Relaxed crystal structures

Y6ScS8 (Fm-3m), relaxed in r2SCAN:
{"group": "Fm-3m", "cell": {"a": 10.98}, "sites": [["Y", "24d", 0, 0.25, 0.25], ["Sc", "4a", 0, 0, 0], ["S", "8c", 0.25, 0.25, 0.25], ["S", "24e", 0.2423, 0, 0]]}

Zr6NbS8 (Fm-3m), relaxed in r2SCAN:
{"group": "Fm-3m", "cell": {"a": 10.348}, "sites": [["Zr", "24d", 0, 0.25, 0.25], ["Nb", "4a", 0, 0, 0], ["S", "8c", 0.25, 0.25, 0.25], ["S", "24e", 0.2532, 0, 0]]}

Zr6NbS8 (P-6m2), relaxed in r2SCAN:
{"group": "P-6m2", "cell": {"a": 6.847, "c": 6.854}, "sites": [["Nb", "1a", 0, 0, 0], ["Zr", "3j", 0.4956, 0.5044, 0], ["Zr", "3k", 0.4937, 0.5063, 0.5], ["S", "2i", "2/3", "1/3", 0.2542], ["S", "6n", 0.1616, 0.8384, 0.2441]]}

ScIn6S8 (Fm-3m), relaxed in r2SCAN:
{"group": "Fm-3m", "cell": {"a": 11.065}, "sites": [["In", "24d", 0, 0.25, 0.25], ["Sc", "4a", 0, 0, 0], ["S", "8c", 0.25, 0.25, 0.25], ["S", "24e", 0.2374, 0, 0]]}

InNb6S8 (P-3), relaxed in r2SCAN:
{"group": "P-3", "cell": {"a": 9.721, "c": 3.366}, "sites": [["Nb", "6g", 0.4857, 0.1092, 0.2493], ["In", "1a", 0, 0, 0], ["S", "2d", "1/3", "2/3", 0.2505], ["S", "6g", 0.346, 0.2872, 0.2515]]}

CdNb6S8 (P-3), relaxed in r2SCAN:
{"group": "P-3", "cell": {"a": 9.695, "c": 3.356}, "sites": [["Nb", "6g", 0.4854, 0.1105, 0.25], ["Cd", "1a", 0, 0, 0], ["S", "2d", "1/3", "2/3", 0.2503], ["S", "6g", 0.3449, 0.2867, 0.25]]}

HgNb6S8 (P-3), relaxed in r2SCAN:
{"group": "P-3", "cell": {"a": 9.736, "c": 3.36}, "sites": [["Nb", "6g", 0.4849, 0.1111, 0.2502], ["Hg", "1a", 0, 0, 0], ["S", "2d", "1/3", "2/3", 0.2501], ["S", "6g", 0.3489, 0.2893, 0.2502]]}

ZrNb6S8 (P-6m2), relaxed in r2SCAN:
{"group": "P-6m2", "cell": {"a": 6.694, "c": 6.52}, "sites": [["Zr", "1a", 0, 0, 0], ["Nb", "3j", 0.4942, 0.5058, 0], ["Nb", "3k", 0.5011, 0.4989, 0.5], ["S", "2i", "2/3", "1/3", 0.2482], ["S", "6n", 0.1648, 0.8352, 0.2562]]}

KV6S8 (P-3), relaxed in r2SCAN:
{"group": "P-3", "cell": {"a": 9.351, "c": 3.498}, "sites": [["V", "6g", 0.4854, 0.1283, 0.2475], ["K", "1a", 0, 0, 0], ["S", "2d", "1/3", "2/3", 0.253], ["S", "6g", 0.3544, 0.3077, 0.2508]]}
